Relaxed structures: Im-3m Li(110) on Pm-3n Nb3Sn(110)

9 cells of Li(110) on 2 of Nb3Sn(110), with [1-1-1] along [1-11]; the film is strained by +1.5% and +1.5% in the plane and −1.1% along its normal. The learned potential PET-MAD placed the film on the substrate, for up to three pairs of terminations. DFT then relaxed up to 6 Å on each side of the interface, with the rest of the substrate held and the rest of the film rigid, and the same atoms of each slab alone.

The interface (Li45Nb48Sn16), relaxed in r2SCAN+rVV10:
109
Lattice="5.2912 7.4828 0 -5.2912 7.4828 0 0 0 38.4" pbc="T T F"
Sn -2.65 3.77 6.873
Sn 2.641 3.77 6.873
Sn 0 7.459 6.867
Sn 0 14.942 6.867
Nb -0.006 4.586 7.78
Nb -2.646 6.643 7.782
Nb 2.645 6.643 7.782
Nb -0.006 12.069 7.78
Nb -1.321 1.873 8.72
Nb 1.32 1.871 8.724
Nb -1.321 9.356 8.72
Nb 1.32 9.354 8.724
Nb -2.648 4.749 9.622
Nb 2.643 4.749 9.622
Nb -0.004 6.478 9.617
Nb -0.004 13.961 9.617
Sn -0.003 3.731 10.593
Sn -2.645 7.495 10.593
Sn 2.646 7.495 10.593
Sn -0.003 11.214 10.593
Nb -0.001 0.929 11.473
Nb -0.001 8.412 11.473
Nb -2.649 10.299 11.472
Nb 2.642 10.299 11.472
Nb -3.968 5.612 12.432
Nb -1.323 5.612 12.432
Nb 1.323 5.612 12.432
Nb 3.968 5.612 12.432
Nb 0 2.806 13.368
Nb -2.646 8.418 13.368
Nb 2.646 8.418 13.368
Nb 0 10.289 13.368
Sn 0 0 14.303
Sn -2.646 3.741 14.303
Sn 2.646 3.741 14.303
Sn 0 7.483 14.303
Nb 0 4.677 15.238
Nb -2.646 6.547 15.238
Nb 2.646 6.548 15.238
Nb 0 12.16 15.238
Nb -3.969 9.35 16.139
Nb -1.324 9.353 16.14
Nb 1.32 9.358 16.144
Nb 3.966 9.352 16.141
Nb -2.656 4.684 17.147
Nb 2.649 4.683 17.137
Nb -0.009 6.54 17.142
Nb 0.004 14.022 17.141
Sn -0.003 3.695 17.978
Sn -2.649 7.538 17.998
Sn 2.644 7.517 17.977
Sn -0.004 11.179 18
Nb -0.02 0.949 19.131
Nb 0.016 8.42 19.122
Nb -2.649 10.289 19.13
Nb 2.645 10.27 19.115
Nb -1.338 5.6 19.755
Nb 1.324 5.602 19.76
Nb 3.976 5.624 19.785
Nb 1.312 13.107 19.778
Nb 0.065 2.849 20.74
Nb 2.62 8.387 20.735
Nb -2.653 8.413 20.768
Nb -0.053 10.296 20.773
Li -0.026 7.489 21.791
Li 2.608 11.07 21.854
Li -2.614 11.16 21.874
Li -0.027 0.234 21.969
Li -0.041 4.979 22.523
Li -2.649 6.199 22.502
Li 2.604 6.187 22.517
Li 0.019 12.581 22.507
Li -1.262 9.143 23.714
Li 1.384 8.738 23.846
Li 1.476 2.194 23.853
Li -1.032 2.869 24.165
Li 3.746 7.608 24.58
Li 1.744 11.437 24.592
Li -4.121 6.983 24.701
Li -1.163 11.839 24.723
Li 1.44 5.225 24.809
Li -1.183 6.345 24.763
Li 0.333 1.169 26.94
Li 2.097 3.663 26.94
Li -0.842 4.494 26.94
Li 3.861 6.157 26.94
Li 0.921 6.989 26.94
Li -2.018 7.82 26.94
Li 2.685 9.483 26.94
Li -0.255 10.314 26.94
Li 1.509 12.809 26.94
Li -0.254 2.833 29.338
Li 1.51 5.327 29.338
Li -1.43 6.159 29.338
Li -4.369 6.99 29.338
Li 3.274 7.822 29.338
Li 0.334 8.653 29.338
Li -2.605 9.484 29.338
Li 2.098 11.147 29.338
Li -0.842 11.979 29.338
Li 0.332 1.17 31.684
Li 2.095 3.664 31.684
Li -0.844 4.496 31.684
Li 3.859 6.159 31.684
Li 0.92 6.99 31.684
Li -2.02 7.821 31.684
Li 2.683 9.484 31.684
Li -0.256 10.316 31.684
Li 1.507 12.81 31.684

The strained slab of Im-3m Li(110) alone (Li45), relaxed in r2SCAN+rVV10:
45
Lattice="5.2912 7.4828 0 -5.2912 7.4828 0 0 0 23.04" pbc="T T F"
Li 0.325 1.156 6.779
Li 2.088 3.651 6.779
Li -0.851 4.482 6.779
Li 3.852 6.145 6.779
Li 0.913 6.976 6.779
Li -2.027 7.808 6.779
Li 2.676 9.471 6.779
Li -0.263 10.302 6.779
Li 1.501 12.796 6.779
Li -0.259 2.819 9.124
Li 1.504 5.314 9.124
Li -1.435 6.145 9.124
Li -4.375 6.976 9.124
Li 3.268 7.808 9.124
Li 0.329 8.639 9.124
Li -2.611 9.471 9.124
Li 2.092 11.134 9.124
Li -0.847 11.965 9.124
Li 0.327 1.154 11.517
Li 2.091 3.649 11.517
Li -0.848 4.48 11.517
Li 3.855 6.143 11.517
Li 0.915 6.974 11.517
Li -2.024 7.806 11.517
Li 2.679 9.469 11.517
Li -0.26 10.3 11.517
Li 1.503 12.794 11.517
Li -0.26 2.819 13.915
Li 1.504 5.313 13.915
Li -1.436 6.144 13.915
Li -4.375 6.976 13.915
Li 3.268 7.807 13.915
Li 0.328 8.639 13.915
Li -2.611 9.47 13.915
Li 2.092 11.133 13.915
Li -0.848 11.964 13.915
Li 0.326 1.156 16.261
Li 2.09 3.65 16.261
Li -0.85 4.481 16.261
Li 3.853 6.144 16.261
Li 0.914 6.976 16.261
Li -2.026 7.807 16.261
Li 2.677 9.47 16.261
Li -0.262 10.301 16.261
Li 1.502 12.796 16.261

The interface (Li45Nb48Sn16), relaxed in r2SCAN+rVV10:
109
Lattice="5.2912 7.4828 0 -5.2912 7.4828 0 0 0 38.4" pbc="T T F"
Sn 0 7.468 6.63
Sn 0 14.951 6.63
Nb -2.646 6.739 7.618
Nb 2.645 6.739 7.618
Nb 0.004 4.641 7.674
Nb 0.004 12.124 7.674
Nb -3.974 9.336 8.557
Nb -1.318 9.339 8.555
Nb 1.317 9.336 8.557
Nb 3.973 9.339 8.555
Nb -2.648 4.736 9.251
Nb 2.644 4.736 9.251
Nb -0.002 6.48 9.386
Nb -0.002 13.963 9.386
Sn -0.001 3.742 10.408
Sn -2.646 7.477 10.404
Sn 2.645 7.477 10.404
Sn -0.001 11.225 10.408
Nb 0 0.944 11.246
Nb 0 8.427 11.246
Nb -2.648 10.315 11.227
Nb 2.643 10.315 11.227
Nb -3.968 5.612 12.215
Nb -1.323 5.612 12.215
Nb 1.323 5.612 12.215
Nb 3.968 5.612 12.215
Nb 0 2.806 13.15
Nb -2.646 8.418 13.15
Nb 2.646 8.418 13.15
Nb 0 10.289 13.15
Sn 0 0 14.086
Sn -2.646 3.741 14.086
Sn 2.646 3.741 14.086
Sn 0 7.483 14.086
Nb 0 4.677 15.021
Nb -2.646 6.547 15.021
Nb 2.646 6.548 15.021
Nb 0 12.16 15.021
Nb -1.318 1.87 15.931
Nb -3.969 9.349 15.933
Nb -1.322 9.349 15.938
Nb 1.321 9.352 15.935
Nb -2.642 4.675 16.916
Nb 2.643 4.685 16.913
Nb -0.001 6.543 16.925
Nb -0.002 14.037 16.904
Sn 0.005 3.705 17.78
Sn -2.644 7.49 17.767
Sn 2.642 7.507 17.761
Sn 0 11.23 17.766
Nb -2.608 10.25 18.796
Nb 2.617 10.264 18.821
Nb 0.002 0.977 18.905
Nb 0.001 8.464 18.858
Nb -3.984 5.642 19.65
Nb -1.329 5.59 19.592
Nb 1.325 5.601 19.575
Nb 3.983 5.65 19.617
Nb -2.809 8.406 20.49
Nb 2.724 8.423 20.479
Nb 0.052 10.44 20.52
Nb -0.016 2.951 20.577
Li -0.026 7.517 21.456
Sn -2.618 11.214 21.573
Sn -2.633 3.755 21.676
Li 5.168 7.613 21.748
Li -0.048 5.015 22.45
Li 2.572 6.254 22.466
Li -2.662 6.439 22.519
Li 0.036 12.407 22.455
Li 1.65 8.994 23.006
Li -1.187 9.312 23.002
Li 1.305 1.979 23.175
Li -1.224 2.361 24.026
Li -1.553 11.511 24.707
Li 0.073 7.468 24.808
Li 1.217 10.813 24.799
Li -1.907 5.249 24.919
Li 0.572 14.027 24.853
Li 1.076 4.47 24.96
Li 3.032 7.156 25.021
Li -2.649 8.532 25.225
Li 0.104 0.42 27.291
Li 1.868 2.915 27.291
Li -1.072 3.746 27.291
Li 3.631 5.409 27.291
Li 0.692 6.24 27.291
Li -2.248 7.072 27.291
Li 2.456 8.735 27.291
Li -0.484 9.566 27.291
Li 1.28 12.06 27.291
Li -0.483 2.085 29.689
Li 1.28 4.579 29.689
Li -1.659 5.41 29.689
Li 3.044 7.073 29.689
Li 0.105 7.904 29.689
Li -2.835 8.736 29.689
Li 1.868 10.399 29.689
Li -1.071 11.23 29.689
Li 0.693 13.724 29.689
Li 0.102 0.422 32.035
Li 1.866 2.916 32.035
Li -1.074 3.747 32.035
Li 3.63 5.41 32.035
Li 0.69 6.242 32.035
Li -2.249 7.073 32.035
Li 2.454 8.736 32.035
Li -0.486 9.567 32.035
Li 1.278 12.062 32.035

The interface (Li45Nb48Sn16), relaxed in r2SCAN+rVV10:
109
Lattice="5.2912 7.4828 0 -5.2912 7.4828 0 0 0 38.4" pbc="T T F"
Nb -0.004 4.546 6.751
Nb -2.648 6.701 6.754
Nb 2.644 6.701 6.754
Nb -0.004 12.029 6.751
Nb -3.966 9.35 7.663
Nb 1.325 9.35 7.663
Nb -1.334 9.361 7.66
Nb 3.957 9.361 7.66
Nb -2.645 4.749 8.285
Nb 2.646 4.749 8.285
Nb 0.002 6.484 8.285
Nb 0.002 13.966 8.285
Sn 0.001 3.761 9.471
Sn -2.641 7.462 9.476
Sn 2.65 7.462 9.476
Sn 0.001 11.244 9.471
Nb 0.003 0.925 10.247
Nb 0.003 8.408 10.247
Nb -2.646 10.301 10.246
Nb 2.645 10.301 10.246
Nb -3.965 5.612 11.267
Nb -1.32 5.61 11.267
Nb 1.326 5.612 11.267
Nb -1.32 13.093 11.267
Nb 0 2.806 12.173
Nb -2.646 8.418 12.173
Nb 2.646 8.418 12.173
Nb 0 10.289 12.173
Sn 0 0 13.108
Sn -2.646 3.741 13.108
Sn 2.646 3.741 13.108
Sn 0 7.483 13.108
Nb 0 4.677 14.044
Nb -2.646 6.547 14.044
Nb 2.646 6.548 14.044
Nb 0 12.16 14.044
Nb -1.323 1.871 14.979
Nb 1.323 1.871 14.979
Nb -1.323 9.354 14.979
Nb 1.323 9.354 14.979
Nb -2.653 4.674 15.949
Nb 2.647 4.677 15.948
Nb -0.004 6.549 15.942
Nb -0.006 14.023 15.946
Sn -0.001 3.756 16.811
Sn -2.652 7.474 16.817
Sn 2.643 7.475 16.827
Sn -0.002 11.223 16.825
Nb 0 0.988 17.808
Nb -0.002 8.458 17.82
Nb -2.647 10.243 17.825
Nb 2.65 10.243 17.828
Nb -1.33 5.614 18.686
Nb 1.317 5.611 18.697
Nb -1.328 13.081 18.689
Nb 1.316 13.089 18.686
Nb -0.013 2.881 19.558
Nb -2.644 8.371 19.568
Nb 2.626 8.381 19.585
Nb -0.001 10.318 19.585
Sn -0.013 0.049 20.555
Sn -0.019 7.486 20.611
Sn -2.646 11.18 20.625
Sn 2.612 11.226 20.616
Li 2.587 6.318 21.541
Li -0.013 4.878 21.641
Li -2.754 6.406 21.623
Li -0.014 12.298 21.63
Li 1.308 1.899 22.209
Li -1.276 2.129 22.187
Li -1.298 9.269 22.238
Li 1.44 9.137 22.312
Li 4.731 7.277 23.183
Li -2.82 4.277 23.844
Li -2.243 11.343 23.818
Li -0.904 6.928 24.101
Li 0.165 3.771 24.537
Li 1.96 6.594 24.501
Li -3.534 8.223 24.697
Li 0.305 9.7 24.807
Li 3.516 8.983 24.897
Li -0.031 12.909 24.86
Li 0.751 2.238 26.995
Li 2.515 4.733 26.995
Li -0.425 5.564 26.995
Li -3.364 6.395 26.995
Li 4.279 7.227 26.995
Li 1.339 8.058 26.995
Li -1.6 8.89 26.995
Li 3.103 10.553 26.995
Li 0.163 11.384 26.995
Li 0.164 3.903 29.393
Li -2.776 4.734 29.393
Li 1.928 6.397 29.393
Li -1.012 7.228 29.393
Li -3.951 8.06 29.393
Li 3.691 8.891 29.393
Li 0.752 9.723 29.393
Li -2.188 10.554 29.393
Li -0.424 13.048 29.393
Li 0.75 2.24 31.738
Li 2.513 4.734 31.738
Li -0.426 5.566 31.738
Li -3.366 6.397 31.738
Li 4.277 7.228 31.738
Li 1.337 8.06 31.738
Li -1.602 8.891 31.738
Li 3.101 10.554 31.738
Li 0.162 11.385 31.738
